Relaxed structures: amorphous SiO2/HfO2 with an oxide layer of 75% Cs and 25% La

Each slab has the added oxide between SiO2 below and HfO2 above. Learned potentials melted, quenched and relaxed it. DFT then relaxed only its middle, for up to 12 steps.

A slab (Cs6Hf24La2O102Si24), relaxed in r2SCAN:
158
Lattice="10.5 0 0 0 10.5 0 0 0 30" pbc="T T F"
O 1.71 0.561 5.136
O 2.025 3.406 5.264
O 2.77 6.049 5.526
O 9.518 6.581 5.516
O 8.828 3.955 5.575
O 4.935 7.755 5.639
O 2.35 8.626 5.644
O 10.242 9.147 5.61
Si 1.447 2 5.857
O 10.325 1.927 5.98
Si 1.227 9.735 5.979
O 7.623 1.511 6.085
Si 3.375 7.465 6.094
Si 2.111 4.739 6.24
O 7.717 8.217 6.191
Si 9.323 7.994 6.298
Si 8.882 2.516 6.352
Si 9.522 5.212 6.359
Si 6.15 8.318 6.611
O 0.576 4.932 6.738
O 5.924 9.937 6.703
Si 6.875 0.625 7.251
O 2.175 1.933 7.314
O 3.033 4.495 7.535
O 1.116 10.161 7.569
O 8.635 5.38 7.726
O 3.365 7.484 7.72
O 9.944 7.774 7.804
O 8.842 2.826 7.95
O 5.944 7.46 7.99
O 8.086 10.448 8.096
O 5.98 1.523 8.243
Si 1.67 0.915 8.467
Si 8.258 4.146 8.701
Si 4.543 7.228 8.809
O 6.67 3.954 8.925
Si 3.346 4.529 9.103
O 0.506 1.811 9.241
Si 5.707 2.692 9.317
Si 0.068 8.041 9.29
O 4.166 3.174 9.386
O 4.416 5.737 9.399
O 1.608 8.561 9.527
O 2.656 0.599 9.732
Si 8.405 10.265 9.73
O 9.662 9.252 9.864
O 9.178 3.933 10.025
O 2.015 4.732 9.985
O 4.289 8.271 9.984
O 8.656 1.291 10.136
O 0.088 6.638 10.112
Si 9.821 2.394 10.187
Si 2.781 8.311 10.616
O 6.087 2.152 10.747
O 7.396 9.74 10.916
Si 1.241 5.809 11
O 2.46 6.907 11.324
Si 2.7 0.503 11.4
O 2.972 9.433 11.736
O 10.147 2.481 11.76
O 3.903 1.383 12.004
O 1.265 0.642 12.13
Si 5.451 1.983 12.238
O 0.738 5.254 12.354
Si 7.534 10.18 12.526
Cs 5.234 6.151 12.552
O 9.114 0.172 12.735
O 6.491 0.874 12.848
Si 10.388 1.246 12.804
O 5.465 3.305 13.077
Cs 8.813 4.564 13.207
O 7.046 8.96 13.502
Cs 1.216 8.236 14.147
O 0.162 1.913 14.206
Cs 2.727 3.533 14.259
Si 6.278 8.82 15.038
O 5.339 7.48 15.099
O 5.401 10.145 15.339
Cs 7.017 2.191 15.595
O 9.268 0.436 15.825
O 2.199 0.638 15.886
O 2.303 5.79 16.047
O 7.499 8.632 16.08
Hf 0.453 1.432 16.247
O 4.944 4.823 16.555
O 3.188 8.659 16.556
O 0.565 3.387 16.708
Hf 4.065 6.771 16.684
Hf 4.022 0.071 16.811
O 10.493 8.403 16.758
Cs 7.854 5.855 16.921
O 4.467 2.029 17.157
Hf 8.869 9.569 17.216
Hf 1.332 5.018 17.608
Hf 1.551 8.826 17.866
O 0.141 0.219 18.027
Hf 4.6 3.71 18.077
O 5.358 6.911 18.154
O 8.031 0.613 18.344
O 2.5 6.922 18.304
O 5.456 10.153 18.317
O 2.702 10.478 18.431
O 10.264 5.963 18.498
O 2.801 4.2 18.645
O 6.268 3.057 19.141
O 8.652 8.482 19.105
Hf 6.323 1.039 19.408
O 9.627 2.8 19.451
Hf 9.741 0.936 19.739
O 1.062 8.523 19.806
La 6.112 7.878 19.987
Hf 9.873 7.145 20.058
Hf 2.781 6.983 20.338
O 3.804 8.721 20.293
Hf 2.878 10.457 20.371
O 4.601 0.901 20.705
La 8.105 3.708 20.741
O 8.149 6.121 20.705
O 1.008 0.731 20.78
O 7.907 1.009 20.789
O 4.513 6.168 20.801
O 1.021 6.13 20.871
O 2.759 2.3 22.46
O 6.259 2.307 22.465
O 9.752 2.304 22.454
O 2.767 7.548 22.455
O 9.758 7.55 22.45
O 6.274 7.555 22.459
O 2.766 10.273 22.647
O 9.76 10.276 22.644
O 2.764 5.021 22.656
O 6.263 5.027 22.662
O 9.762 5.021 22.651
O 6.264 10.277 22.654
Hf 1.011 0.888 22.933
Hf 4.514 0.891 22.945
Hf 8.011 0.895 22.939
Hf 1.013 6.134 22.937
Hf 4.514 6.139 22.944
Hf 8.016 6.143 22.941
Hf 2.759 3.55 24.047
Hf 9.759 3.551 24.043
Hf 2.765 8.802 24.038
Hf 6.269 8.805 24.044
Hf 9.764 8.803 24.034
Hf 6.261 3.557 24.052
O 1.004 2.254 24.408
O 4.506 2.257 24.421
O 8.012 2.262 24.417
O 1.013 7.507 24.403
O 4.519 7.507 24.414
O 8.023 7.511 24.416
O 1.011 4.698 24.471
O 4.508 4.7 24.476
O 8.013 4.705 24.472
O 1.014 9.948 24.458
O 4.514 9.948 24.468
O 8.017 9.955 24.465

A slab (Cs6Hf24La2O102Si24), relaxed in r2SCAN:
158
Lattice="10.5 0 0 0 10.5 0 0 0 30" pbc="T T F"
O 8.546 9.016 5.003
O 9.991 1.163 5.2
O 8.214 6.169 5.233
O 1.482 3.083 5.629
O 9.409 3.753 5.646
O 6.736 4.058 5.829
Si 7.879 7.685 5.767
Si 9.007 10.452 5.755
O 2.165 5.665 5.912
O 6.249 7.796 5.922
O 7.59 0.715 5.972
Si 10.462 2.546 5.989
Si 8.198 4.75 6.076
O 4.088 3.887 6.249
O 3.49 7.952 6.216
Si 2.477 4.132 6.397
O 5.176 10.099 6.438
Si 4.969 8.501 6.66
Si 2.273 7.023 6.81
Si 5.566 3.624 6.878
O 0.841 7.789 6.859
Si 6.334 0.602 6.99
O 9.816 9.944 7.08
O 5.664 2.043 7.19
O 8.616 7.689 7.205
O 10.492 2.224 7.572
Si 10.016 8.405 7.581
O 8.33 4.993 7.693
O 2.137 4.033 7.982
O 4.992 8.235 8.249
O 5.89 4.426 8.276
O 2.608 6.528 8.335
O 6.987 0.029 8.355
Si 7.31 4.896 8.957
Si 2.337 5.159 9.148
Si 10.425 2.08 9.19
O 10.35 8.456 9.173
Si 5.939 9.337 9.193
O 7.229 6.442 9.362
O 0 0.527 9.476
O 2.224 9.731 9.501
O 1.068 2.954 9.924
Si 0.643 9.655 9.941
O 4.84 10.253 9.899
O 9.073 2.499 9.974
O 3.255 1.654 10.102
O 3.445 4.349 10.183
O 7.308 4.154 10.342
O 1.317 5.667 10.294
Si 3.341 0.067 10.352
O 6.609 8.538 10.469
Si 2.41 2.81 10.831
Si 6.802 6.93 10.825
Si 8.331 3.257 11.192
O 5.354 6.225 11.251
Si 4.3 4.999 11.588
O 0.503 9.624 11.559
O 2.224 7.812 11.713
Si 1.646 6.315 11.769
O 8.012 6.685 11.886
O 3.075 10.211 11.909
O 9.274 4.274 12.026
O 5.043 3.71 12.135
O 7.41 2.394 12.184
O 2.229 2.934 12.339
O 3.002 5.576 12.383
O 0.215 6.327 12.51
Si 1.853 9.231 12.468
Si 9.162 5.761 12.726
Si 6.192 3.055 13.161
Cs 5.425 9.411 13.536
O 6.783 4.319 13.946
O 5.663 1.831 14.027
O 1.668 9.231 14.014
Cs 9.212 8.922 14.079
O 8.919 5.862 14.271
Cs 0.369 2.871 14.439
O 6.789 7.287 15.383
Hf 7.288 5.321 15.67
O 7.227 10.149 16.052
La 5.943 1.632 16.32
Cs 3.638 6.801 16.359
O 8.797 4.323 16.493
O 6.025 3.979 16.551
O 3.774 1.96 16.863
Hf 7.111 8.428 17.037
O 1.206 3.73 17.069
Cs 1.137 10.101 17.155
O 0.402 6.633 17.603
Hf 10.199 4.814 17.774
O 6.939 6.301 17.82
O 5.474 8.525 17.935
Hf 2.845 3.126 18.078
La 6.633 4.033 18.85
O 2.92 5.351 18.872
O 1.927 1.665 19.009
O 7.635 1.842 18.955
O 8.096 8.539 18.974
O 2.434 8.399 19.081
O 8.705 4.936 19.239
Hf 1.366 6.726 19.368
O 4.375 3.347 19.458
Hf 6.404 7.303 19.643
O 0.615 4.832 19.715
O 5.464 5.646 20.296
O 10.157 0.141 20.431
Cs 5.116 0.892 20.475
O 5.149 8.539 20.53
O 10.415 7.284 20.632
Hf 8.551 1.519 20.654
Hf 3.679 4.824 20.679
Hf 1.281 1.52 20.814
O 10.197 2.774 20.841
Hf 9.029 8.715 20.769
Hf 3.294 8.599 20.852
Hf 9.531 4.699 20.953
O 2.624 6.702 21.234
O 7.719 7.113 21.228
O 7.79 3.387 21.314
O 2.395 10.351 21.344
O 2.412 3.245 21.352
O 7.71 10.301 21.353
O 3.733 1.562 22.969
O 8.985 1.565 22.978
O 3.732 5.066 22.971
O 8.982 5.068 22.978
O 3.734 8.565 22.969
O 8.985 8.564 22.977
O 1.205 1.57 23.169
O 6.457 1.572 23.169
O 1.204 5.069 23.166
O 6.456 5.071 23.169
O 1.206 8.569 23.168
O 6.458 8.571 23.171
Hf 2.32 3.32 23.453
Hf 7.572 3.32 23.461
Hf 2.321 6.819 23.454
Hf 7.572 6.82 23.463
Hf 2.321 10.319 23.454
Hf 7.573 10.32 23.462
Hf 4.984 1.568 24.554
Hf 10.237 1.569 24.561
Hf 4.985 5.069 24.555
Hf 10.237 5.069 24.56
Hf 4.985 8.569 24.556
Hf 10.237 8.568 24.56
O 3.69 3.317 24.924
O 8.941 3.32 24.934
O 3.692 6.821 24.926
O 8.942 6.821 24.936
O 3.691 10.317 24.927
O 8.943 10.316 24.935
O 0.883 3.32 24.982
O 6.131 3.319 24.982
O 0.885 6.818 24.98
O 6.131 6.819 24.983
O 0.883 10.32 24.981
O 6.131 10.322 24.982

A slab (Cs6Hf24La2O102Si24), relaxed in r2SCAN:
158
Lattice="10.5 0 0 0 10.5 0 0 0 30" pbc="T T F"
O 1.194 2.421 5.028
O 9.444 0.815 5.388
O 1.853 4.984 5.411
O 3.773 2.955 5.453
O 1.628 7.661 5.506
Si 2.246 3.444 5.746
O 3.962 6.274 5.732
O 5.391 8.342 5.662
O 7.312 9.922 5.687
O 5.031 0.62 5.802
Si 0.433 1.247 5.85
O 1.341 10.381 5.807
O 9.752 8.802 5.976
Si 2.404 6.354 6.101
O 6.418 5.698 6.233
Si 0.856 8.887 6.244
Si 8.786 10.09 6.239
Si 5.823 9.786 6.276
Si 4.861 2.137 6.36
O 6.269 3.005 6.372
Si 5.295 6.881 6.375
Si 6.443 4.4 7.225
O 2.088 3.343 7.345
O 0.125 1.775 7.353
O 2.34 6.485 7.73
O 1.108 8.76 7.842
O 4.353 1.982 7.911
O 5.719 9.681 7.904
O 8.699 10.322 7.855
O 5.27 7.155 7.977
O 5.158 4.375 8.221
Si 0.986 2.712 8.333
O 7.704 4.504 8.256
Si 1.553 7.498 8.743
Si 5.941 8.342 8.833
Si 4.337 3.21 8.969
O 0.121 3.906 8.98
O 7.568 8.37 9.145
O 0.384 6.553 9.409
Si 8.265 9.858 9.356
O 1.615 2.075 9.664
O 3.17 4.021 9.762
Si 7.686 4.612 9.915
Si 0.128 5.087 10.023
O 2.348 8.048 10.046
O 7.09 0.248 10.103
O 4.984 2.402 10.181
O 5.186 8.337 10.211
O 9.104 5.09 10.517
O 9.48 9.909 10.458
O 6.655 5.683 10.569
Si 2.122 3.242 10.734
O 7.333 3.219 10.703
O 1.104 4.471 11.188
Si 5.88 2.869 11.398
O 1.92 10.265 11.354
Si 2.323 8.693 11.591
Si 6.896 0.317 11.725
Si 5.207 8.352 11.807
Si 9.74 0.139 11.968
O 0.201 1.47 11.98
O 2.611 2.39 12.001
O 5.312 4.149 12.203
Si 6.252 5.522 12.194
O 3.819 8.953 12.228
O 5.939 1.511 12.28
O 6.41 9.369 12.289
O 8.286 0.764 12.372
Si 1.755 1.012 12.394
O 5.398 6.888 12.45
Cs 9.35 7.247 12.361
O 1.563 7.852 12.685
O 10.158 9.695 13.135
O 7.398 5.349 13.249
Cs 9.305 3.298 13.837
O 2.024 0.686 13.912
La 1.216 9.176 14.942
Cs 6.798 7.911 14.995
Cs 4.62 1.077 15.236
O 4.186 8.486 15.693
O 9.706 9.045 15.966
Cs 3.749 5.381 16.502
O 2.364 10.425 16.834
O 7.231 0.027 17.301
O 2.031 7.558 17.334
Hf 3.471 8.924 17.407
Hf 8.65 9.146 17.6
O 7.599 7.507 17.717
Cs 7.192 3.956 17.959
O 5.175 2.003 18.886
O 10.26 8.995 18.931
O 5.066 9.14 18.932
La 1.362 0.682 18.99
O 2.665 2.613 18.966
O 10.482 2.645 19.12
O 2.682 5.624 19.111
O 5.387 6.011 19.076
Hf 6.4 0.5 19.157
O 0.106 5.719 19.185
O 2.48 9.156 19.303
Hf 1.503 7.319 19.363
Hf 6.505 7.587 19.477
Hf 1.476 4.059 19.646
O 7.911 1.581 19.681
O 7.716 9.425 19.681
O 8.242 4.159 20.499
Hf 4.094 2.341 20.605
O 8.13 7.217 20.64
Hf 9.284 2.434 20.712
Hf 4.15 5.666 20.704
O 2.925 0.625 20.821
Hf 9.373 5.686 20.793
Hf 9.368 9.096 20.767
Hf 3.899 9.301 20.795
O 2.908 7.391 20.895
O 5.467 0.389 21.091
O 10.277 0.45 21.057
O 2.86 4.008 21.082
O 5.344 3.988 21.19
O 0.195 7.55 21.158
O 5.412 7.602 21.218
O 0.214 4.038 21.282
O 4.242 2.252 22.856
O 9.492 2.254 22.855
O 4.241 5.755 22.855
O 9.491 5.755 22.853
O 4.241 9.253 22.854
O 9.491 9.256 22.853
O 6.769 9.247 23.05
O 1.52 2.247 23.051
O 6.77 2.248 23.052
O 1.52 5.745 23.05
O 6.77 5.746 23.053
O 1.52 9.247 23.05
Hf 0.406 0.497 23.339
Hf 5.656 0.496 23.338
Hf 0.407 3.997 23.339
Hf 5.657 3.998 23.34
Hf 0.407 7.497 23.337
Hf 5.657 7.497 23.339
Hf 2.992 2.246 24.441
Hf 8.243 2.247 24.44
Hf 2.992 5.746 24.44
Hf 8.243 5.747 24.439
Hf 2.993 9.245 24.439
Hf 8.243 9.246 24.439
O 4.288 0.498 24.811
O 9.538 0.501 24.812
O 4.287 4.001 24.811
O 9.538 4.002 24.809
O 4.288 7.501 24.812
O 9.538 7.502 24.809
O 1.847 0.496 24.865
O 7.098 0.497 24.863
O 1.847 3.995 24.865
O 7.097 3.997 24.867
O 1.847 7.495 24.863
O 7.098 7.496 24.864

A slab (Cs6Hf24La2O102Si24), relaxed in r2SCAN:
158
Lattice="10.5 0 0 0 10.5 0 0 0 30" pbc="T T F"
O 4.05 3.231 5.08
O 6.595 4.036 5.152
O 1.349 4.02 5.332
O 7.47 6.649 5.343
O 6.12 1.372 5.489
O 5.039 7.69 5.498
O 3.249 5.728 5.562
Si 5.555 2.891 5.664
O 6.96 9.418 5.699
Si 2.902 4.169 5.812
O 9.084 4.483 5.751
Si 7.578 5.099 5.917
Si 6.583 7.89 5.979
O 8.576 0.774 6.171
Si 0.034 3.964 6.317
Si 3.808 7.034 6.327
Si 7.029 0.372 6.425
O 2.605 8.134 6.436
O 0.008 2.388 6.704
O 0.534 10.145 6.668
Si 9.966 0.881 6.981
O 5.448 2.96 7.271
Si 1.488 8.949 7.322
O 2.979 3.756 7.403
O 0.316 5.029 7.508
O 6.995 5.216 7.452
O 6.71 7.757 7.603
O 4.504 6.445 7.7
O 0.514 7.755 7.878
O 6.599 0.377 8.05
Si 4.164 3.02 8.228
Si 6.077 6.374 8.17
O 2.411 9.719 8.408
O 9.461 0.794 8.511
Si 0.559 6.25 8.519
O 3.743 1.508 8.636
O 2.097 6.155 9.056
Si 2.64 0.532 9.354
O 4.879 9.381 9.407
Si 6.347 10.136 9.46
O 4.62 3.791 9.551
O 1.224 1.239 9.706
O 6.067 6.046 9.737
O 10.012 5.974 9.725
Si 10.15 1.674 9.798
O 10.27 3.312 10.019
O 7.207 8.928 10.212
O 6.562 0.901 10.487
Si 5.257 4.881 10.598
Si 2.568 6.238 10.603
O 2.871 7.869 10.849
Si 4.001 9.06 10.76
O 3.128 10.454 10.822
Si 10.349 4.782 10.856
O 9.28 1.035 11.012
O 3.904 5.601 11.147
O 1.361 5.403 11.347
Cs 10.218 8.435 11.568
Si 7.731 1.048 11.66
O 6.04 4.311 11.812
Si 6.794 8.811 11.827
O 5.139 8.923 11.92
O 9.478 4.806 12.147
O 7.58 10.101 12.438
O 7.347 7.543 12.627
O 7.565 2.2 12.677
Cs 4.55 1.747 13.356
La 7.618 4.414 13.55
Cs 10.064 0.605 14.327
Si 7.862 7.697 14.274
O 9.387 8.109 14.268
Cs 1.639 5.827 14.716
O 6.799 8.811 14.871
O 7.388 6.339 14.982
O 6.075 3.33 15.236
O 8.665 2.99 15.344
O 7.136 0.826 15.433
Si 7.276 2.416 15.874
Si 6.523 9.949 16.015
O 4.247 5.42 16.104
O 4.899 9.925 16.108
O 1.745 0.1 16.174
O 3.732 2.354 16.541
La 5.525 7.14 16.859
Hf 3.4 0.486 16.983
Hf 4.944 3.893 17.036
Cs 10.485 8.466 17.148
Cs 0.52 2.852 17.275
O 6.876 2.443 17.441
O 1.309 5.706 17.427
O 7.126 9.383 17.39
O 6.385 5.215 17.757
O 3.686 4.218 18.798
O 3.532 7.263 18.845
O 3.425 0.244 18.903
Hf 2.311 5.735 19.015
O 8.809 0.409 19.128
O 6.16 7.493 19.093
O 8.745 3.942 19.157
O 8.62 7.362 19.242
Hf 7.538 2.13 19.365
Hf 7.265 9.25 19.524
Hf 7.262 5.639 19.553
O 6.202 0.659 19.655
O 6.231 3.514 19.931
O 0.47 2.188 20.32
O 0.569 5.682 20.26
O 0.436 9.11 20.282
Hf 4.383 0.253 20.628
Hf 4.585 7.478 20.62
Hf 10.058 0.389 20.692
Hf 9.963 3.895 20.724
Hf 4.494 4.003 20.721
Hf 9.938 7.437 20.715
O 5.759 5.758 20.87
O 5.774 9.127 20.873
O 3.686 2.163 21.142
O 3.235 5.654 21.109
O 8.553 2.166 21.186
O 8.611 5.61 21.203
O 3.309 9.101 21.204
O 8.544 9.185 21.17
O 4.501 0.406 22.818
O 9.75 0.407 22.811
O 4.499 3.903 22.818
O 9.748 3.904 22.813
O 4.496 7.401 22.812
O 9.746 7.402 22.806
O 1.971 0.406 23.012
O 7.218 0.402 23.008
O 1.968 3.904 23.012
O 7.218 3.901 23.011
O 1.965 7.404 23.001
O 7.216 7.403 23.001
Hf 3.085 2.155 23.302
Hf 8.334 2.153 23.295
Hf 3.082 5.655 23.296
Hf 8.332 5.653 23.29
Hf 3.082 9.153 23.294
Hf 8.332 9.152 23.288
Hf 0.496 0.402 24.399
Hf 5.747 0.4 24.403
Hf 0.493 3.903 24.401
Hf 5.746 3.902 24.404
Hf 0.493 7.403 24.393
Hf 5.745 7.401 24.396
O 6.891 2.15 24.822
O 1.639 2.154 24.826
O 4.448 2.156 24.782
O 9.697 2.155 24.773
O 1.638 5.656 24.82
O 4.447 5.656 24.773
O 6.89 5.654 24.818
O 9.695 5.658 24.769
O 6.892 9.149 24.818
O 1.64 9.15 24.818
O 4.448 9.151 24.768
O 9.697 9.154 24.763

A slab (Cs6Hf24La2O102Si24), relaxed in r2SCAN:
158
Lattice="10.5 0 0 0 10.5 0 0 0 30" pbc="T T F"
O 5.556 5.339 5.193
O 2.915 6.08 5.22
O 3.831 10.454 5.232
O 4.749 7.971 5.313
O 6.627 9.704 5.336
O 1.243 9.675 5.467
O 7.293 3.114 5.745
Si 4.431 6.442 5.698
O 9.223 9.119 5.735
Si 5.069 9.499 5.772
O 1.045 4.351 5.854
O 0.517 7.113 5.852
Si 2.395 0.167 6.03
O 1.891 1.73 6.085
Si 1.555 5.878 6.109
O 9.864 2.401 6.156
Si 6.113 4.17 6.191
Si 0.204 8.68 6.243
Si 7.862 9.688 6.413
Si 0.844 2.901 6.59
Si 8.362 2.306 6.722
O 4.822 3.277 6.664
O 8.015 0.734 6.901
O 4.457 6.346 7.312
O 5.171 9.845 7.371
O 6.718 4.893 7.53
O 2.683 10.059 7.517
O 7.599 8.615 7.628
O 1.917 5.953 7.69
O 0.293 8.938 7.85
Si 4.509 2.993 8.243
O 8.348 3.036 8.193
O 0.941 3.118 8.203
O 3.85 1.557 8.442
Si 3.371 5.82 8.375
Si 4.021 10.445 8.353
Si 7.117 3.914 8.774
O 3.652 4.265 8.793
O 5.878 2.889 9.075
Si 7.695 8.04 9.089
O 8.664 6.824 9.158
Si 10.345 9.1 9.427
O 10.199 5.096 9.538
Si 0.532 3.744 9.659
O 6.229 7.996 9.74
O 3.634 6.598 9.769
O 8.592 9.289 9.845
O 4.245 9.869 9.833
O 0.355 10.496 10.024
O 7.416 4.548 10.154
O 10.123 2.59 10.295
O 0.161 7.795 10.275
Si 9.737 6.372 10.504
O 1.756 4.069 10.708
Si 5.344 8.99 10.67
Si 10.289 1.181 11.056
O 8.675 0.891 11.332
Si 4.205 6.489 11.317
O 6.407 10.044 11.303
O 8.369 6.351 11.548
Si 8.055 9.913 11.451
Si 7.227 5.182 11.626
O 5.603 5.677 11.591
O 4.516 8.062 11.702
O 0.267 5.962 11.832
Cs 4.053 2.588 12.005
Si 1.546 5.005 12.093
O 3.017 5.826 12.203
O 0.63 1.34 12.363
O 8.528 9.048 12.627
O 7.514 4.105 12.779
O 1.323 4.14 13.403
La 9.649 2.934 13.743
Cs 0.964 9.407 13.821
Cs 8.736 6.867 14.384
Cs 6.651 10.338 14.737
O 9.554 0.981 14.885
O 9.683 3.429 15.917
O 3.58 9.848 16.162
Cs 4.922 4.265 16.294
O 7.747 5.457 16.409
O 6.088 7.766 16.401
Cs 1.235 5.482 16.677
O 1.226 0.466 16.752
Hf 9.983 1.442 16.764
O 7.344 2.342 16.903
Si 2.755 0.242 17.27
Hf 4.625 8.527 17.418
O 3.355 1.694 17.643
Hf 8.44 4 17.591
Hf 7.272 6.846 17.833
O 3.591 6.864 17.82
O 8.847 0.385 18.025
O 8.6 8.246 18.095
O 10.321 2.878 18.248
O 5.503 10.254 18.244
Hf 6.933 1.244 18.545
O 9.322 5.666 18.531
O 3.013 4.276 18.578
O 2.895 9.728 18.579
O 6.714 5.068 18.722
O 5.771 7.799 19.11
O 5.457 2.42 19.321
Hf 3.458 2.566 19.472
O 8.1 2.689 19.466
Hf 3.401 6.017 19.622
O 0.521 9.232 19.6
Hf 9.061 9.444 19.604
O 1.515 6.231 19.831
O 1.651 1.503 20.088
O 7.182 10.28 20.149
Hf 10.171 2.408 20.202
Hf 10.137 6.126 20.254
Hf 5.385 9.487 20.252
Hf 2.098 9.926 20.421
O 4 0.524 20.743
La 6.571 4.021 20.675
O 3.67 8.1 20.737
O 9.479 0.722 20.824
O 4.096 4.338 20.795
O 9.082 7.722 20.804
O 9.539 4.293 20.861
O 5.399 2.548 22.449
O 0.149 2.548 22.451
O 0.15 6.048 22.453
O 5.4 6.049 22.451
O 0.153 9.543 22.456
O 5.401 9.546 22.452
O 8.122 2.547 22.643
O 2.873 2.556 22.645
O 2.871 6.058 22.647
O 8.123 6.051 22.647
O 8.124 9.547 22.646
O 2.873 9.553 22.646
Hf 3.988 0.804 22.933
Hf 9.238 0.798 22.934
Hf 3.987 4.306 22.933
Hf 9.238 4.299 22.934
Hf 3.99 7.805 22.935
Hf 9.242 7.799 22.938
Hf 6.65 2.547 24.034
Hf 1.402 2.554 24.035
Hf 6.653 6.048 24.036
Hf 1.402 6.054 24.039
Hf 6.653 9.547 24.036
Hf 1.405 9.552 24.04
O 0.107 0.804 24.409
O 5.355 0.802 24.408
O 0.106 4.304 24.409
O 5.356 4.302 24.407
O 0.111 7.799 24.414
O 5.361 7.8 24.409
O 2.548 0.805 24.458
O 7.798 0.798 24.458
O 2.549 4.306 24.459
O 7.797 4.296 24.457
O 2.554 7.806 24.466
O 7.802 7.8 24.464

A slab (Cs6Hf24La2O102Si24), relaxed in r2SCAN:
158
Lattice="10.5 0 0 0 10.5 0 0 0 30" pbc="T T F"
O 7.792 6.409 5.167
O 9.318 0.576 5.28
O 6.5 4.325 5.32
O 5.131 6.697 5.275
O 0.735 9.336 5.304
O 4.4 3.028 5.357
O 9.634 3.344 5.451
O 1.735 3.892 5.542
O 7.236 1.981 5.606
O 2.828 7.731 5.564
Si 6.416 5.857 5.741
O 10.344 5.91 5.658
Si 8.843 1.992 5.941
Si 5.953 2.95 5.922
O 9.013 8.357 5.92
Si 9.833 9.723 6.017
Si 0.259 4.372 6.061
Si 9.035 6.769 6.122
Si 2.049 9.017 6.162
Si 3.193 3.701 6.27
O 2.794 10.474 6.269
Si 3.943 6.858 6.377
O 3.531 5.275 6.751
O 3.059 2.506 7.392
O 6.294 5.914 7.371
O 9.304 1.963 7.51
O 5.747 2.725 7.511
Si 2.815 0.906 7.622
O 4.352 7.884 7.614
O 1.593 8.544 7.644
O 9.842 10.011 7.617
O 0.318 4.396 7.689
O 8.743 6.346 7.695
Si 10.226 0.905 8.344
O 1.346 0.961 8.313
O 3.918 0.04 8.507
Si 7.461 5.685 8.473
O 7.516 4.09 8.79
Si 4.157 8.93 8.868
Si 6.264 3.085 9.01
Si 0.67 5.002 9.129
O 1.182 6.529 9.054
Si 1.406 8.099 9.176
O 5.103 3.846 9.834
O 2.865 8.499 9.807
O 5.482 8.818 9.751
O 9.817 0.743 9.892
O 6.771 1.814 9.882
O 1.879 4.204 9.896
O 7.23 6.438 9.859
O 9.889 4.929 10.098
O 0.237 8.788 10.072
O 8.052 9.296 10.182
Si 9.537 9.779 10.587
Si 6.59 9.133 10.875
O 3.878 5.754 11.029
Si 2.502 4.939 11.243
Si 4.914 4.209 11.442
Si 6.623 1.573 11.507
Si 7.23 6.316 11.471
O 6.095 10.491 11.63
Si 10.053 5.055 11.737
Cs 1.509 1.535 11.826
O 1.18 5.709 11.901
O 6.696 7.839 11.899
O 6.178 5.198 12.003
O 5.609 2.708 12.063
O 3.347 3.775 12.105
O 8.749 6.083 12.062
O 9.632 9.98 12.182
O 8.058 1.558 12.258
O 10.114 3.742 12.557
Cs 3.483 7.992 12.958
Si 8.848 0.51 13.265
O 7.765 10.313 14.234
O 9.966 1.015 14.31
Cs 7.104 7.579 14.913
Cs 0.903 3.756 14.972
O 4.256 7.69 15.707
Cs 5.568 2.671 15.997
Hf 8.702 0.397 16.066
O 8.419 2.491 16.193
O 9.529 9.094 16.403
O 6.901 0.063 16.946
O 9.588 5.04 16.929
Cs 2.281 10.094 16.875
O 2.63 5.574 17.316
Hf 4.253 6.777 17.349
O 5.857 5.628 17.477
Hf 9.244 3.315 17.724
La 9.567 7.217 17.657
O 9.777 1.05 17.806
O 4.398 0.513 18.502
O 4.804 8.321 18.658
Hf 6.107 10.068 18.655
O 0.7 3.393 18.762
O 4.254 3.523 18.867
O 7.629 3.623 18.926
O 0.603 8.601 18.89
O 8.014 8.983 19.007
Hf 2.427 4.61 19.06
Hf 5.825 4.786 19.337
Hf 10.039 10.315 19.36
O 4.034 5.941 19.623
O 1.253 0.742 19.921
O 6.544 1.033 19.996
O 9.341 6.707 19.97
O 1.436 5.934 20.077
La 4.159 1.73 20.372
O 6.368 6.443 20.401
O 9.301 1.224 20.564
Hf 0.573 2.492 20.637
Hf 0.738 7.604 20.643
Hf 4.45 7.668 20.59
Hf 7.855 7.81 20.643
Hf 7.739 2.493 20.692
O 2.385 3.418 20.97
O 2.619 8.513 21.04
O 6.015 3.599 21.092
O 5.978 8.956 21.063
O 9.455 3.656 21.163
O 9.609 9.001 21.159
O 0.765 2.418 22.774
O 4.262 2.419 22.774
O 7.763 2.42 22.776
O 0.765 7.67 22.766
O 4.265 7.671 22.766
O 7.766 7.67 22.767
O 0.765 4.945 22.964
O 4.261 4.945 22.961
O 7.763 4.947 22.963
O 0.764 10.197 22.963
O 4.269 10.198 22.963
O 7.768 10.199 22.96
Hf 2.517 9.082 23.246
Hf 6.018 9.082 23.247
Hf 9.515 9.081 23.249
Hf 2.513 3.828 23.256
Hf 6.012 3.831 23.253
Hf 9.513 3.83 23.255
Hf 4.264 6.418 24.349
Hf 0.765 1.165 24.358
Hf 4.267 1.165 24.357
Hf 7.766 1.166 24.357
Hf 0.766 6.417 24.351
Hf 7.765 6.418 24.351
O 2.512 2.458 24.732
O 6.01 2.462 24.73
O 9.517 2.461 24.73
O 2.513 7.71 24.719
O 6.015 7.713 24.721
O 9.517 7.711 24.723
O 2.517 0.016 24.776
O 6.02 0.019 24.779
O 9.513 0.017 24.782
O 2.515 5.268 24.781
O 6.012 5.272 24.775
O 9.513 5.27 24.778
